Relaxed structures from a DFT study of Ti at the Σ11 (113)[1-10] symmetric tilt grain boundary in fcc Cu

They can include metastable forms and reference structures, such as a clean host or a free molecule. Learned potentials proposed many of the starting structures, and made any amorphous part.

A slab (Cu175Ti), relaxed in r2SCAN with the first 24 atoms held:
176
Lattice="5.0567 -8.3857 0 5.0567 8.3857 0 0 0 35.59" pbc="T T F"
Cu 3.157 -3.975 16.061
Cu 5.686 -3.975 16.061
Cu 1.893 0.218 16.061
Cu 4.422 0.218 16.061
Cu 6.95 0.218 16.061
Cu 9.479 0.218 16.061
Cu 3.157 4.411 16.061
Cu 5.686 4.411 16.061
Cu 5.686 -6.247 17.254
Cu 1.893 -2.054 17.254
Cu 4.422 -2.054 17.254
Cu 6.95 -2.054 17.254
Cu 3.158 2.139 17.254
Cu 5.686 2.139 17.254
Cu 8.214 2.139 17.254
Cu 4.422 6.332 17.254
Cu 3.157 -3.977 18.452
Cu 5.686 -3.977 18.452
Cu 1.893 0.216 18.452
Cu 4.422 0.216 18.452
Cu 6.95 0.216 18.452
Cu 9.479 0.216 18.452
Cu 3.157 4.409 18.452
Cu 5.686 4.409 18.452
Cu 4.448 -4.37 6.507
Cu 6.976 -4.37 6.508
Cu 0.655 -0.177 6.508
Cu 3.184 -0.177 6.508
Cu 5.712 -0.177 6.507
Cu 8.24 -0.177 6.507
Cu 4.447 4.015 6.507
Cu 6.976 4.016 6.508
Cu 4.448 -6.657 7.433
Cu 3.184 -2.465 7.432
Cu 5.712 -2.464 7.432
Cu 8.24 -2.464 7.432
Cu 1.92 1.729 7.43
Cu 4.448 1.728 7.433
Cu 6.976 1.728 7.433
Cu 5.712 5.921 7.432
Cu 3.182 -4.776 8.56
Cu 5.71 -4.776 8.56
Cu 1.917 -0.584 8.56
Cu 4.446 -0.584 8.56
Cu 6.974 -0.583 8.559
Cu 9.502 -0.583 8.56
Cu 3.182 3.609 8.56
Cu 5.71 3.61 8.56
Cu 5.708 -7.044 9.624
Cu 1.915 -2.851 9.625
Cu 4.443 -2.851 9.624
Cu 6.971 -2.851 9.624
Cu 3.178 1.341 9.624
Cu 5.707 1.341 9.625
Cu 8.236 1.342 9.625
Cu 4.443 5.534 9.624
Cu 4.439 -5.135 10.71
Cu 6.968 -5.134 10.709
Cu 0.646 -0.942 10.71
Cu 3.175 -0.942 10.71
Cu 5.704 -0.942 10.71
Cu 8.231 -0.942 10.709
Cu 4.439 3.251 10.71
Cu 6.968 3.252 10.709
Cu 3.17 -3.225 11.782
Cu 5.699 -3.225 11.782
Cu 1.906 0.969 11.783
Cu 4.434 0.968 11.782
Cu 6.963 0.968 11.783
Cu 9.492 0.968 11.782
Cu 3.17 5.161 11.782
Cu 5.698 5.161 11.782
Cu 5.695 -5.515 12.871
Cu 1.902 -1.322 12.87
Cu 4.431 -1.322 12.871
Cu 6.959 -1.322 12.871
Cu 3.166 2.871 12.871
Cu 5.695 2.871 12.87
Cu 8.223 2.871 12.87
Cu 4.43 7.064 12.871
Cu 4.427 -3.604 13.929
Cu 6.955 -3.605 13.929
Cu 0.634 0.588 13.928
Cu 3.163 0.588 13.929
Cu 5.69 0.588 13.928
Cu 8.22 0.588 13.929
Cu 4.427 4.782 13.929
Cu 6.955 4.781 13.928
Cu 4.425 -5.892 15.046
Cu 3.161 -1.7 15.045
Cu 5.689 -1.7 15.046
Cu 8.217 -1.7 15.046
Cu 1.896 2.492 15.046
Cu 4.425 2.494 15.046
Cu 6.953 2.493 15.045
Cu 5.689 6.686 15.045
Cu 4.426 -5.893 19.461
Cu 3.159 -1.702 19.459
Cu 5.689 -1.702 19.463
Cu 8.217 -1.702 19.462
Cu 1.896 2.491 19.461
Cu 4.423 2.492 19.461
Cu 6.953 2.494 19.462
Cu 5.69 6.684 19.459
Cu 4.429 -3.603 20.588
Cu 6.957 -3.608 20.591
Cu 0.636 0.588 20.587
Cu 3.164 0.588 20.587
Cu 5.698 0.588 20.58
Cu 8.217 0.588 20.58
Cu 4.428 4.783 20.588
Cu 6.957 4.781 20.589
Cu 5.695 -5.515 21.638
Cu 1.903 -1.323 21.633
Cu 4.432 -1.324 21.634
Cu 6.961 -1.326 21.636
Cu 3.167 2.871 21.638
Cu 5.695 2.87 21.634
Cu 8.225 2.869 21.634
Cu 4.432 7.061 21.635
Cu 3.17 -3.224 22.737
Cu 5.701 -3.225 22.741
Cu 1.906 0.975 22.726
Cu 4.444 0.962 22.719
Cu 6.963 0.961 22.732
Cu 9.481 0.962 22.72
Cu 3.169 5.16 22.741
Cu 5.699 5.162 22.737
Cu 4.433 -5.131 23.795
Cu 6.967 -5.135 23.814
Cu 0.652 -0.937 23.793
Cu 3.167 -0.938 23.793
Cu 5.699 -0.941 23.805
Cu 8.233 -0.94 23.805
Cu 6.966 3.243 23.791
Cu 4.442 3.254 23.796
Cu 5.69 -7.046 24.871
Cu 1.912 -2.871 24.891
Cu 4.429 -2.831 24.888
Cu 6.969 -2.84 24.899
Cu 3.193 1.337 24.871
Cu 5.709 1.34 24.888
Cu 8.229 1.341 24.887
Cu 4.452 5.557 24.89
Cu 3.174 -4.77 25.965
Cu 5.688 -4.736 25.96
Cu 1.917 -0.599 25.963
Cu 4.434 -0.57 25.98
Cu 6.973 -0.572 25.968
Cu 9.512 -0.568 25.981
Cu 3.198 3.648 25.96
Cu 5.713 3.614 25.964
Cu 6.977 1.683 27.037
Cu 4.424 -6.703 27.061
Cu 3.187 -2.513 27.055
Cu 5.715 -2.493 27.057
Cu 8.235 -2.493 27.057
Ti 1.919 1.724 27.104
Cu 4.473 1.684 27.061
Cu 5.707 5.872 27.054
Cu 4.455 -4.413 28.159
Cu 6.977 -4.341 28.247
Cu 0.647 -0.229 28.214
Cu 3.194 -0.23 28.211
Cu 5.713 -0.205 28.172
Cu 8.243 -0.204 28.174
Cu 4.445 3.972 28.158
Cu 6.979 3.986 28.168
Cu 1.921 -2.135 29.112
Cu 4.465 -2.15 29.126
Cu 6.977 -2.049 29.137
Cu 5.736 2.076 29.103
Cu 8.224 2.076 29.104
Cu 4.433 6.235 29.126
Cu 5.712 -6.296 29.2
Cu 3.19 2.089 29.198

A slab (Cu175Ti, net moment 1 μB), relaxed in r2SCAN with the first 24 atoms held:
176
Lattice="5.0567 -8.3857 0 5.0567 8.3857 0 0 0 35.59" pbc="T T F"
Cu 3.157 -3.975 16.061
Cu 5.686 -3.975 16.061
Cu 1.893 0.218 16.061
Cu 4.422 0.218 16.061
Cu 6.95 0.218 16.061
Cu 9.479 0.218 16.061
Cu 3.157 4.411 16.061
Cu 5.686 4.411 16.061
Cu 5.686 -6.247 17.254
Cu 1.893 -2.054 17.254
Cu 4.422 -2.054 17.254
Cu 6.95 -2.054 17.254
Cu 3.158 2.139 17.254
Cu 5.686 2.139 17.254
Cu 8.214 2.139 17.254
Cu 4.422 6.332 17.254
Cu 3.157 -3.977 18.452
Cu 5.686 -3.977 18.452
Cu 1.893 0.216 18.452
Cu 4.422 0.216 18.452
Cu 6.95 0.216 18.452
Cu 9.479 0.216 18.452
Cu 3.157 4.409 18.452
Cu 5.686 4.409 18.452
Cu 4.448 -4.371 6.507
Cu 6.976 -4.371 6.507
Cu 0.656 -0.178 6.507
Cu 3.184 -0.178 6.507
Cu 5.712 -0.178 6.507
Cu 8.24 -0.178 6.507
Cu 4.448 4.015 6.507
Cu 6.976 4.015 6.507
Cu 4.448 -6.658 7.431
Cu 3.184 -2.465 7.431
Cu 5.713 -2.465 7.432
Cu 8.24 -2.465 7.432
Cu 1.92 1.728 7.432
Cu 4.448 1.728 7.432
Cu 6.976 1.728 7.432
Cu 5.713 5.921 7.431
Cu 3.182 -4.777 8.56
Cu 5.71 -4.777 8.56
Cu 1.918 -0.584 8.56
Cu 4.446 -0.584 8.56
Cu 6.974 -0.584 8.56
Cu 9.503 -0.584 8.56
Cu 3.182 3.609 8.56
Cu 5.71 3.609 8.56
Cu 5.707 -7.045 9.624
Cu 1.915 -2.852 9.624
Cu 4.443 -2.852 9.624
Cu 6.971 -2.852 9.625
Cu 3.179 1.341 9.624
Cu 5.707 1.341 9.624
Cu 8.236 1.341 9.624
Cu 4.443 5.534 9.624
Cu 4.439 -5.135 10.71
Cu 6.968 -5.135 10.709
Cu 0.647 -0.942 10.709
Cu 3.175 -0.942 10.71
Cu 5.704 -0.942 10.71
Cu 8.232 -0.942 10.71
Cu 4.44 3.251 10.71
Cu 6.968 3.251 10.709
Cu 3.17 -3.225 11.782
Cu 5.698 -3.225 11.783
Cu 1.906 0.968 11.781
Cu 4.434 0.968 11.783
Cu 6.963 0.968 11.782
Cu 9.491 0.968 11.782
Cu 3.171 5.16 11.782
Cu 5.699 5.161 11.782
Cu 5.695 -5.515 12.87
Cu 1.902 -1.323 12.87
Cu 4.431 -1.323 12.87
Cu 6.959 -1.323 12.871
Cu 3.166 2.87 12.87
Cu 5.695 2.87 12.871
Cu 8.223 2.87 12.871
Cu 4.431 7.063 12.87
Cu 4.427 -3.605 13.929
Cu 6.955 -3.605 13.928
Cu 0.634 0.588 13.928
Cu 3.162 0.588 13.928
Cu 5.691 0.588 13.929
Cu 8.219 0.588 13.928
Cu 4.427 4.78 13.929
Cu 6.955 4.781 13.927
Cu 4.425 -5.893 15.045
Cu 3.161 -1.7 15.046
Cu 5.689 -1.7 15.046
Cu 8.218 -1.7 15.046
Cu 1.897 2.493 15.046
Cu 4.425 2.493 15.045
Cu 6.953 2.493 15.047
Cu 5.689 6.686 15.045
Cu 4.425 -5.894 19.463
Cu 3.16 -1.701 19.46
Cu 5.689 -1.702 19.46
Cu 8.218 -1.701 19.46
Cu 1.896 2.493 19.46
Cu 4.424 2.491 19.463
Cu 6.953 2.491 19.457
Cu 5.69 6.684 19.46
Cu 4.43 -3.604 20.586
Cu 6.958 -3.604 20.587
Cu 0.637 0.589 20.588
Cu 3.163 0.589 20.587
Cu 5.693 0.588 20.587
Cu 8.222 0.589 20.586
Cu 4.428 4.78 20.587
Cu 6.957 4.782 20.588
Cu 5.697 -5.515 21.637
Cu 1.904 -1.323 21.636
Cu 4.432 -1.322 21.63
Cu 6.96 -1.325 21.633
Cu 3.166 2.871 21.637
Cu 5.698 2.869 21.631
Cu 8.223 2.87 21.631
Cu 4.432 7.063 21.63
Cu 3.173 -3.227 22.732
Cu 5.699 -3.224 22.735
Cu 1.907 0.97 22.737
Cu 4.435 0.968 22.734
Cu 6.964 0.965 22.73
Cu 9.492 0.968 22.733
Cu 3.171 5.163 22.735
Cu 5.696 5.16 22.733
Cu 4.441 -5.134 23.797
Cu 6.967 -5.123 23.806
Cu 0.644 -0.94 23.794
Cu 3.176 -0.94 23.793
Cu 5.703 -0.943 23.797
Cu 8.231 -0.942 23.798
Cu 4.437 3.251 23.797
Cu 6.967 3.25 23.792
Cu 5.712 -7.032 24.886
Cu 1.914 -2.854 24.878
Cu 4.442 -2.852 24.886
Cu 6.971 -2.85 24.896
Cu 5.707 1.344 24.883
Cu 8.235 1.345 24.884
Cu 3.172 1.353 24.886
Cu 4.443 5.533 24.887
Cu 1.916 -0.578 25.946
Cu 4.434 -0.56 25.947
Cu 9.514 -0.559 25.947
Cu 3.18 -4.765 25.956
Cu 5.717 -4.755 25.998
Cu 6.973 -0.562 25.96
Cu 3.176 3.629 25.997
Cu 5.712 3.62 25.957
Cu 4.456 -6.687 27.033
Cu 3.179 -2.505 27.034
Cu 5.706 -2.469 27.032
Cu 8.242 -2.469 27.032
Cu 4.438 1.697 27.032
Cu 6.976 1.705 27.034
Cu 5.714 5.88 27.034
Cu 1.919 1.689 27.051
Cu 0.665 -0.232 28.141
Cu 3.174 -0.232 28.14
Cu 5.683 -0.158 28.136
Cu 8.272 -0.158 28.136
Cu 4.413 -4.414 28.169
Cu 4.488 3.973 28.17
Cu 6.979 3.999 28.161
Ti 6.979 -4.316 28.389
Cu 5.679 -6.378 29.14
Cu 1.921 -2.12 29.101
Cu 4.488 -2.131 29.095
Cu 3.221 2.007 29.139
Cu 5.729 2.09 29.104
Cu 8.228 2.091 29.104
Cu 4.408 6.254 29.094
Cu 6.976 -1.912 29.162

A slab (Cu175Ti, net moment 1.8 μB), relaxed in r2SCAN with the first 24 atoms held:
176
Lattice="5.0567 -8.3857 0 5.0567 8.3857 0 0 0 35.59" pbc="T T F"
Cu 3.157 -3.975 16.061
Cu 5.686 -3.975 16.061
Cu 1.893 0.218 16.061
Cu 4.422 0.218 16.061
Cu 6.95 0.218 16.061
Cu 9.479 0.218 16.061
Cu 3.157 4.411 16.061
Cu 5.686 4.411 16.061
Cu 5.686 -6.247 17.254
Cu 1.893 -2.054 17.254
Cu 4.422 -2.054 17.254
Cu 6.95 -2.054 17.254
Cu 3.158 2.139 17.254
Cu 5.686 2.139 17.254
Cu 8.214 2.139 17.254
Cu 4.422 6.332 17.254
Cu 3.157 -3.977 18.452
Cu 5.686 -3.977 18.452
Cu 1.893 0.216 18.452
Cu 4.422 0.216 18.452
Cu 6.95 0.216 18.452
Cu 9.479 0.216 18.452
Cu 3.157 4.409 18.452
Cu 5.686 4.409 18.452
Cu 4.448 -4.371 6.507
Cu 6.977 -4.371 6.507
Cu 0.656 -0.178 6.507
Cu 3.184 -0.178 6.507
Cu 5.712 -0.178 6.507
Cu 8.241 -0.178 6.507
Cu 4.448 4.015 6.507
Cu 6.977 4.015 6.506
Cu 4.448 -6.658 7.432
Cu 3.184 -2.465 7.431
Cu 5.712 -2.465 7.431
Cu 8.241 -2.465 7.431
Cu 1.92 1.728 7.432
Cu 4.448 1.728 7.431
Cu 6.976 1.728 7.431
Cu 5.713 5.921 7.431
Cu 3.182 -4.777 8.559
Cu 5.71 -4.777 8.559
Cu 1.918 -0.584 8.56
Cu 4.446 -0.584 8.559
Cu 6.974 -0.584 8.559
Cu 9.503 -0.584 8.56
Cu 3.182 3.609 8.559
Cu 5.71 3.609 8.559
Cu 5.707 -7.045 9.624
Cu 1.915 -2.852 9.624
Cu 4.443 -2.852 9.624
Cu 6.972 -2.852 9.624
Cu 3.179 1.341 9.624
Cu 5.707 1.341 9.624
Cu 8.235 1.341 9.624
Cu 4.443 5.534 9.624
Cu 4.439 -5.135 10.709
Cu 6.968 -5.135 10.709
Cu 0.647 -0.942 10.71
Cu 3.175 -0.942 10.709
Cu 5.704 -0.942 10.709
Cu 8.232 -0.942 10.709
Cu 4.439 3.251 10.709
Cu 6.968 3.251 10.709
Cu 3.17 -3.225 11.782
Cu 5.699 -3.225 11.782
Cu 1.906 0.968 11.782
Cu 4.435 0.968 11.783
Cu 6.963 0.968 11.782
Cu 9.491 0.968 11.782
Cu 3.17 5.161 11.782
Cu 5.699 5.161 11.782
Cu 5.695 -5.515 12.87
Cu 1.902 -1.323 12.871
Cu 4.431 -1.322 12.87
Cu 6.959 -1.323 12.87
Cu 3.167 2.87 12.87
Cu 5.695 2.871 12.87
Cu 8.223 2.87 12.87
Cu 4.43 7.063 12.871
Cu 4.427 -3.605 13.928
Cu 6.955 -3.605 13.928
Cu 0.634 0.588 13.928
Cu 3.163 0.588 13.928
Cu 5.691 0.588 13.929
Cu 8.22 0.588 13.928
Cu 4.427 4.781 13.928
Cu 6.955 4.781 13.928
Cu 4.425 -5.893 15.046
Cu 3.161 -1.7 15.046
Cu 5.689 -1.7 15.045
Cu 8.217 -1.7 15.046
Cu 1.897 2.493 15.046
Cu 4.425 2.493 15.046
Cu 6.953 2.493 15.045
Cu 5.689 6.685 15.046
Cu 4.424 -5.894 19.461
Cu 3.161 -1.701 19.461
Cu 5.689 -1.701 19.461
Cu 8.217 -1.701 19.461
Cu 1.896 2.491 19.461
Cu 4.425 2.491 19.462
Cu 6.953 2.491 19.461
Cu 5.689 6.684 19.461
Cu 4.429 -3.604 20.587
Cu 6.957 -3.604 20.587
Cu 0.636 0.589 20.59
Cu 3.163 0.588 20.588
Cu 5.693 0.587 20.582
Cu 8.223 0.587 20.588
Cu 4.428 4.781 20.587
Cu 6.958 4.781 20.587
Cu 5.696 -5.515 21.636
Cu 1.904 -1.324 21.634
Cu 4.432 -1.324 21.635
Cu 6.959 -1.324 21.635
Cu 3.164 2.87 21.636
Cu 5.695 2.87 21.633
Cu 8.226 2.869 21.636
Cu 4.431 7.062 21.634
Cu 3.172 -3.226 22.734
Cu 5.699 -3.227 22.737
Cu 1.905 0.968 22.739
Cu 4.435 0.968 22.726
Cu 6.961 0.968 22.725
Cu 9.491 0.968 22.738
Cu 3.168 5.16 22.733
Cu 5.698 5.16 22.731
Cu 4.439 -5.131 23.806
Cu 6.964 -5.131 23.807
Cu 0.645 -0.941 23.796
Cu 3.179 -0.94 23.797
Cu 5.702 -0.943 23.8
Cu 8.225 -0.94 23.797
Cu 4.437 3.253 23.796
Cu 6.966 3.252 23.796
Cu 5.706 -7.035 24.891
Cu 1.918 -2.85 24.881
Cu 4.445 -2.849 24.893
Cu 6.968 -2.849 24.894
Cu 3.183 1.345 24.882
Cu 5.706 1.335 24.873
Cu 8.228 1.346 24.882
Cu 4.438 5.536 24.881
Cu 1.924 -0.563 25.947
Cu 9.496 -0.562 25.947
Cu 3.18 -4.759 25.965
Cu 5.709 -4.763 25.988
Cu 4.445 -0.565 25.975
Cu 6.976 -0.566 25.975
Cu 3.181 3.625 25.965
Cu 5.709 3.615 25.953
Cu 4.445 -6.681 27.049
Cu 3.179 -2.475 27.03
Cu 5.711 -2.487 27.04
Cu 8.245 -2.476 27.031
Cu 4.454 1.701 27.022
Cu 6.965 1.701 27.022
Cu 5.712 5.872 27.007
Cu 1.916 1.706 27.05
Cu 0.658 -0.247 28.09
Cu 4.447 -4.377 28.178
Cu 6.974 -4.376 28.178
Cu 3.17 -0.155 28.201
Cu 5.713 -0.176 28.171
Cu 8.258 -0.155 28.201
Cu 4.453 4.031 28.152
Cu 6.968 4.03 28.152
Cu 1.918 -2.086 29.088
Cu 4.445 -2.084 29.086
Cu 6.983 -2.084 29.087
Cu 3.252 2.144 29.096
Cu 5.709 2.115 29.092
Cu 8.164 2.142 29.095
Cu 4.454 6.301 29.088
Ti 5.706 -6.43 29.311
